Relaxed point defects in BaLiSb (Pnma)

Each is one defect in a periodic cell, named by the atoms that it adds and removes. Nearby atoms may have rearranged, and its site needn't be the most stable one. Unless it was free, the lattice is the bulk crystal's, which may come from another functional.

One Sb vacancy (Ba16Li16Sb15, charge +3), loosely relaxed in r2SCAN+rVV10:
47
Lattice="-8.4528 0 8.6357 -8.4528 0 -8.6357 -8.4528 -10.0294 0" pbc="T T T"
Li -15.857 -8.771 -8.283
Ba -12.607 -6.187 -6.873
Ba -8.501 -1.377 -6.122
Sb -14.496 -3.788 -5.135
Li -11.38 -3.751 -4.945
Li -14.016 -1.245 -3.665
Sb -10.981 -6.333 -3.576
Li -13.911 -5.998 -3.489
Li -5.443 -1.524 -3.488
Sb -10.876 -1.261 -3.513
Ba -8.482 -3.787 -2.546
Ba -16.934 -3.744 -2.538
Ba -17.054 -8.786 -2.401
Ba -21.194 -8.775 -1.785
Ba -12.657 -3.695 -1.753
Ba -12.607 -8.769 -1.638
Sb -15.096 -6.29 -0.853
Sb -6.647 -1.237 -0.868
Sb -6.67 -6.285 -0.758
Sb -15.133 -1.235 -0.751
Li -9.793 -6.308 -0.682
Li -18.247 -6.238 -0.663
Li -9.784 -1.301 -0.666
Li -15.532 -3.769 0.621
Li -7.081 -3.745 0.616
Li -15.514 -8.775 0.663
Sb -18.753 -8.773 0.796
Sb -18.711 -3.757 0.79
Sb -10.259 -3.769 0.785
Sb -10.182 -8.776 0.881
Ba -12.681 -6.263 1.798
Ba -12.611 -1.336 1.76
Ba -4.24 -1.258 1.799
Ba -16.873 -6.25 2.503
Ba -8.522 -6.137 2.493
Ba -8.419 -1.277 2.502
Sb -14.485 -8.776 3.487
Sb -14.491 -3.738 3.504
Li -19.426 -8.782 3.605
Li -11.329 -8.781 3.679
Li -11.377 -3.78 3.694
Li -14.017 -6.268 4.976
Sb -10.872 -6.267 5.12
Sb -10.981 -1.195 5.059
Ba -16.903 -8.778 5.998
Ba -12.659 -3.829 6.885
Li -9.79 -1.224 7.966

One Sb vacancy (Ba16Li16Sb15, charge +1), loosely relaxed in r2SCAN+rVV10:
47
Lattice="-8.4528 0 8.6357 -8.4528 0 -8.6357 -8.4528 -10.0294 0" pbc="T T T"
Li -15.704 -8.778 -8.121
Ba -12.672 -6.265 -6.83
Ba -8.457 -1.284 -6.117
Sb -14.491 -3.781 -5.131
Li -11.342 -3.762 -4.975
Li -14.035 -1.253 -3.662
Li -13.979 -6.217 -3.598
Li -5.526 -1.304 -3.607
Sb -10.912 -6.297 -3.545
Sb -10.866 -1.256 -3.519
Ba -16.909 -8.77 -2.543
Ba -16.92 -3.766 -2.529
Ba -8.462 -3.769 -2.517
Ba -21.154 -8.779 -1.79
Ba -12.678 -3.747 -1.794
Ba -12.652 -8.773 -1.725
Sb -15.091 -6.276 -0.807
Sb -6.652 -6.279 -0.782
Sb -15.114 -1.249 -0.795
Sb -6.639 -1.248 -0.827
Li -18.263 -6.277 -0.666
Li -9.804 -6.284 -0.67
Li -9.783 -1.26 -0.665
Li -15.547 -3.763 0.642
Li -15.544 -8.776 0.652
Li -7.081 -3.751 0.654
Sb -18.73 -8.779 0.797
Sb -10.233 -8.773 0.832
Sb -18.725 -3.769 0.793
Sb -10.269 -3.757 0.795
Ba -12.688 -6.26 1.812
Ba -12.676 -1.261 1.789
Ba -4.225 -1.254 1.793
Ba -16.883 -6.26 2.511
Ba -8.45 -6.233 2.511
Ba -8.441 -1.259 2.517
Sb -14.486 -8.78 3.505
Sb -14.488 -3.738 3.532
Li -19.617 -8.787 3.661
Li -11.332 -8.78 3.665
Li -11.341 -3.762 3.67
Li -14.035 -6.273 4.99
Sb -10.867 -6.272 5.113
Sb -10.921 -1.229 5.095
Ba -16.902 -8.775 6.067
Ba -12.686 -3.776 6.85
Li -9.8 -1.246 7.962

One Ba vacancy (Ba15Li16Sb16, charge -2), relaxed in r2SCAN+rVV10:
47
Lattice="-8.4528 0 8.6357 -8.4528 0 -8.6357 -8.4528 -10.0294 0" pbc="T T T"
Li -15.455 -8.77 -7.949
Ba -12.641 -6.25 -6.859
Ba -8.447 -1.15 -5.945
Sb -14.405 -8.768 -5.156
Sb -14.535 -3.778 -5.084
Li -11.315 -3.766 -4.964
Li -14.092 -6.263 -3.646
Li -14.061 -1.262 -3.611
Li -5.647 -1.243 -3.647
Sb -10.843 -6.277 -3.515
Sb -10.95 -1.306 -3.531
Ba -16.955 -3.768 -2.452
Ba -8.499 -3.757 -2.463
Ba -21.072 -8.772 -1.837
Ba -12.807 -8.778 -1.842
Ba -12.67 -3.766 -1.755
Li -17.98 -6.765 -1.053
Li -9.531 -0.78 -1.032
Sb -6.633 -6.281 -0.769
Sb -15.063 -6.211 -0.786
Sb -6.611 -1.313 -0.793
Sb -15.093 -1.245 -0.763
Li -9.797 -6.291 -0.577
Li -15.914 -8.776 0.095
Li -7.114 -3.814 0.708
Li -15.57 -3.693 0.712
Sb -18.761 -8.772 0.828
Sb -10.299 -8.773 0.822
Sb -10.256 -3.821 0.848
Sb -18.717 -3.687 0.847
Ba -12.64 -1.271 1.786
Ba -12.701 -6.308 1.854
Ba -4.243 -1.212 1.853
Ba -16.895 -6.278 2.443
Ba -8.448 -1.233 2.446
Ba -8.45 -6.367 2.682
Sb -14.537 -8.771 3.602
Sb -14.534 -3.743 3.55
Li -19.803 -8.78 3.657
Li -11.147 -8.78 3.74
Li -11.308 -3.766 3.662
Li -14.062 -6.246 5.025
Sb -10.94 -6.224 5.092
Sb -10.841 -1.247 5.12
Ba -16.937 -8.777 6.159
Ba -12.666 -3.751 6.868
Li -9.799 -1.237 8.062

One interstitial Ba atom (Ba17Li16Sb16, charge +2), loosely relaxed in r2SCAN+rVV10:
49
Lattice="-8.4528 0 8.6357 -8.4528 0 -8.6357 -8.4528 -10.0294 0" pbc="T T T"
Li -15.507 -8.785 -7.956
Ba -12.656 -6.28 -6.808
Ba -8.372 -1.277 -6.103
Sb -14.489 -3.762 -5.194
Li -10.993 -3.771 -5.138
Sb -14.522 -8.731 -5.048
Li -19.504 -8.906 -4.915
Li -14.154 -6.295 -3.683
Li -14.138 -1.217 -3.681
Sb -10.746 -6.275 -3.569
Sb -10.76 -1.258 -3.564
Li -5.631 -1.213 -3.541
Ba -16.965 -3.769 -2.801
Ba -16.897 -8.786 -2.459
Ba -12.55 -3.767 -2.358
Ba -8.421 -3.758 -2.394
Ba -21.098 -8.802 -1.817
Ba -12.652 -8.737 -1.816
Sb -6.609 -6.298 -0.752
Sb -15.086 -6.231 -0.827
Sb -15.086 -1.284 -0.831
Sb -6.614 -1.225 -0.75
Li -9.87 -6.283 -0.678
Li -18.298 -6.225 -0.685
Li -9.879 -1.248 -0.663
Li -16.343 -3.75 0.152
Li -15.515 -8.767 0.681
Ba -13.541 -3.765 0.75
Li -7.002 -3.756 0.692
Sb -10.192 -8.845 0.783
Sb -18.648 -8.706 0.786
Sb -18.826 -3.765 0.785
Sb -10.25 -3.766 0.81
Ba -4.212 -1.252 1.831
Ba -12.498 -6.655 2.039
Ba -12.501 -0.881 2.047
Ba -8.413 -6.294 2.457
Ba -16.819 -6.245 2.525
Ba -8.413 -1.232 2.467
Sb -14.531 -8.809 3.578
Li -19.489 -8.662 3.714
Li -11.37 -3.772 3.677
Sb -14.465 -3.759 3.776
Li -14.07 -6.297 5.093
Sb -10.833 -6.307 5.122
Sb -10.835 -1.224 5.132
Ba -16.884 -8.769 6.173
Ba -12.677 -3.76 6.866
Li -9.852 -1.306 7.95
